Relaxed structures from a DFT study of gaseous As(NH2); name: amidoarsenic

They can include metastable forms and fragments. An ion may have rearranged or come apart. Learned potentials proposed many of the starting structures.

The neutral form of As(NH2) (1 As, 2 H and 1 N atoms, triplet), relaxed in ωB97X-D3(BJ):
4
pbc="F F F"
As 0.447 -0.132 1.542
N 0.081 0.155 -0.23
H 0.282 -0.605 -0.865
H -0.809 0.582 -0.447

The cation of As(NH2) (1 As, 2 H and 1 N atoms, charge +1, doublet), relaxed in ωB97X-D3(BJ):
4
pbc="F F F"
As -0.765 1.315 0.378
N 0.074 -0.127 -0.037
H 0.581 -0.244 -0.912
H 0.11 -0.944 0.57

The anion of As(NH2) (1 As, 2 H and 1 N atoms, charge -1, doublet), relaxed in ωB97X-D3(BJ):
4
pbc="F F F"
As 0.414 -0.188 1.583
N 0.103 0.199 -0.256
H 0.303 -0.572 -0.877
H -0.82 0.562 -0.45
